Relaxed structures: P42/mnm MgF2(100) on P-4m2 CdZnTe2(112) [zincblende (110)]

4 cells of MgF2(100) on 1 of CdZnTe2(112), with [001] along [1-10]; the film is strained by +3.5% and −2.5% in the plane and +0.1% along its normal. The learned potential PET-MAD placed the film on the substrate, for up to three pairs of terminations. DFT then relaxed up to 6 Å on each side of the interface, with the rest of the substrate held and the rest of the film rigid, and the same atoms of each slab alone.

The interface (10 Cd, 64 F, 32 Mg, 20 Te and 10 Zn atoms), relaxed in r2SCAN+rVV10:
136
Lattice="6.2657 0 0 0 8.9427 0 0 0 53.76" pbc="T T F"
Te 1.535 8.486 6.702
Te 1.324 4.248 6.865
Cd 2.679 1.925 7.516
Zn 2.688 6.335 7.554
Zn 0.023 4.149 9.146
Te 4.729 6.304 9.146
Cd 0.087 8.62 9.107
Te 4.747 1.997 9.344
Te 1.564 4.096 11.33
Zn 3.133 1.951 11.445
Cd 3.133 6.423 11.445
Te 1.566 8.753 11.537
Te 4.699 1.897 13.587
Cd 0 4.228 13.68
Zn 0 8.699 13.68
Te 4.699 6.558 13.773
Te 1.566 8.645 15.822
Cd 3.133 2.033 15.915
Zn 3.133 6.504 15.915
Te 1.566 4.362 16.008
Te 4.699 6.45 18.058
Te 4.699 2.167 18.243
Zn 0 4.309 18.151
Cd 0 8.78 18.151
Te 1.566 4.255 20.293
Zn 3.133 2.114 20.386
Cd 3.133 6.585 20.386
Te 1.566 8.915 20.478
Te 4.679 2.052 22.544
Cd 0.002 4.362 22.618
Zn 6.241 8.849 22.591
Te 4.7 6.692 22.716
Te 1.608 8.791 24.685
Cd 3.097 2.219 24.876
Zn 3.14 6.648 24.868
Te 1.544 4.534 24.966
Cd 5.951 8.806 26.63
Zn 5.925 4.439 26.779
Te 4.461 6.541 27.128
Te 4.652 2.222 27.183
F 0.125 4.337 28.968
F 0.116 8.731 29.002
F 3.105 4.401 29.141
F 3.108 8.837 29.115
Mg 4.708 3.577 29.862
Mg 4.709 8.037 29.868
Mg 1.615 3.59 29.986
Mg 1.623 8.038 30.001
F 0.035 2.556 30.714
F 0.032 7.006 30.739
F 3.153 2.536 30.759
F 3.165 7.004 30.771
F 4.749 0.343 31.384
F 4.752 4.805 31.394
F 1.579 0.349 31.452
F 1.576 4.816 31.461
Mg 0.022 1.304 32.246
Mg 3.171 1.28 32.243
Mg 3.172 5.743 32.249
Mg 0.021 5.769 32.262
F 1.595 2.223 33.112
F 4.728 2.214 33.112
F 1.599 6.69 33.119
F 4.725 6.678 33.122
F 0.024 4.45 33.711
F 3.167 4.442 33.704
F 0.024 8.922 33.703
F 3.167 8.918 33.701
Mg 1.595 3.531 34.571
Mg 4.728 3.531 34.571
Mg 1.595 8.002 34.571
Mg 4.728 8.002 34.571
F 0.029 2.627 35.445
F 3.161 2.627 35.445
F 0.029 7.098 35.445
F 3.161 7.098 35.445
F 1.595 0.396 35.988
F 4.728 0.396 35.988
F 1.595 4.867 35.988
F 4.728 4.867 35.988
Mg 0.028 1.295 36.865
Mg 3.161 1.295 36.865
Mg 0.028 5.767 36.865
Mg 3.161 5.767 36.865
F 1.595 2.196 37.745
F 4.728 2.196 37.745
F 1.595 6.667 37.745
F 4.728 6.667 37.745
F 0.029 4.431 38.283
F 3.161 4.431 38.283
F 0.029 8.902 38.283
F 3.161 8.902 38.283
Mg 1.595 3.531 39.163
Mg 4.728 3.531 39.163
Mg 1.595 8.002 39.163
Mg 4.728 8.002 39.163
F 0.029 2.627 40.037
F 3.161 2.627 40.037
F 0.029 7.098 40.037
F 3.161 7.098 40.037
F 1.595 0.396 40.58
F 4.728 0.396 40.58
F 1.595 4.867 40.58
F 4.728 4.867 40.58
Mg 0.028 1.295 41.457
Mg 3.161 1.295 41.457
Mg 0.028 5.767 41.457
Mg 3.161 5.767 41.457
F 1.595 2.205 42.33
F 4.728 2.205 42.33
F 1.595 6.676 42.33
F 4.728 6.676 42.33
F 0.029 4.446 42.903
F 3.162 4.446 42.903
F 0.029 8.918 42.903
F 3.162 8.918 42.903
Mg 1.595 3.53 43.77
Mg 4.728 3.53 43.77
Mg 1.595 8.001 43.77
Mg 4.728 8.001 43.77
F 0.029 2.588 44.623
F 3.162 2.588 44.623
F 0.029 7.059 44.623
F 3.162 7.059 44.623
F 1.596 0.294 45.283
F 4.729 0.294 45.283
F 1.596 4.766 45.283
F 4.729 4.766 45.283
Mg 0.028 1.36 46.119
Mg 3.16 1.36 46.119
Mg 0.028 5.832 46.119
Mg 3.16 5.832 46.119
F 1.594 1.976 47.057
F 4.727 1.976 47.057
F 1.594 6.447 47.057
F 4.727 6.447 47.057

The strained slab of P42/mnm MgF2(100) alone (64 F and 32 Mg atoms), relaxed in r2SCAN+rVV10:
96
Lattice="6.2657 0 0 0 8.9427 0 0 0 32" pbc="T T F"
F 0.022 4.222 6.971
F 3.155 4.222 6.971
F 0.022 8.694 6.971
F 3.155 8.694 6.971
Mg 1.589 3.597 7.894
Mg 4.722 3.597 7.894
Mg 1.589 8.068 7.894
Mg 4.722 8.068 7.894
F 0.023 2.53 8.731
F 3.156 2.53 8.731
F 0.023 7.001 8.731
F 3.156 7.001 8.731
F 1.589 0.349 9.392
F 4.722 0.349 9.392
F 1.589 4.821 9.392
F 4.722 4.821 9.392
Mg 0.023 1.291 10.239
Mg 3.156 1.291 10.239
Mg 0.023 5.763 10.239
Mg 3.156 5.763 10.239
F 1.589 2.208 11.108
F 4.722 2.208 11.108
F 1.589 6.68 11.108
F 4.722 6.68 11.108
F 0.023 4.444 11.687
F 3.155 4.444 11.687
F 0.023 8.915 11.687
F 3.155 8.915 11.687
Mg 1.589 3.53 12.558
Mg 4.722 3.53 12.558
Mg 1.589 8.002 12.558
Mg 4.722 8.002 12.558
F 0.022 2.626 13.431
F 3.155 2.626 13.431
F 0.022 7.098 13.431
F 3.155 7.098 13.431
F 1.589 0.395 13.975
F 4.722 0.395 13.975
F 1.589 4.867 13.975
F 4.722 4.867 13.975
Mg 0.022 1.295 14.852
Mg 3.155 1.295 14.852
Mg 0.022 5.766 14.852
Mg 3.155 5.766 14.852
F 1.589 2.195 15.732
F 4.722 2.195 15.732
F 1.589 6.667 15.732
F 4.722 6.667 15.732
F 0.022 4.43 16.27
F 3.155 4.43 16.27
F 0.022 8.902 16.27
F 3.155 8.902 16.27
Mg 1.589 3.53 17.15
Mg 4.722 3.53 17.15
Mg 1.589 8.002 17.15
Mg 4.722 8.002 17.15
F 0.022 2.626 18.023
F 3.155 2.626 18.023
F 0.022 7.098 18.023
F 3.155 7.098 18.023
F 1.589 0.395 18.567
F 4.722 0.395 18.567
F 1.589 4.867 18.567
F 4.722 4.867 18.567
Mg 0.022 1.295 19.444
Mg 3.155 1.295 19.444
Mg 0.022 5.766 19.444
Mg 3.155 5.766 19.444
F 1.589 2.204 20.317
F 4.722 2.204 20.317
F 1.589 6.676 20.317
F 4.722 6.676 20.317
F 0.023 4.446 20.89
F 3.155 4.446 20.89
F 0.023 8.917 20.89
F 3.155 8.917 20.89
Mg 1.589 3.529 21.757
Mg 4.722 3.529 21.757
Mg 1.589 8 21.757
Mg 4.722 8 21.757
F 0.023 2.587 22.609
F 3.155 2.587 22.609
F 0.023 7.058 22.609
F 3.155 7.058 22.609
F 1.589 0.293 23.27
F 4.722 0.293 23.27
F 1.589 4.765 23.27
F 4.722 4.765 23.27
Mg 0.021 1.359 24.106
Mg 3.154 1.359 24.106
Mg 0.021 5.831 24.106
Mg 3.154 5.831 24.106
F 1.588 1.975 25.044
F 4.721 1.975 25.044
F 1.588 6.446 25.044
F 4.721 6.446 25.044
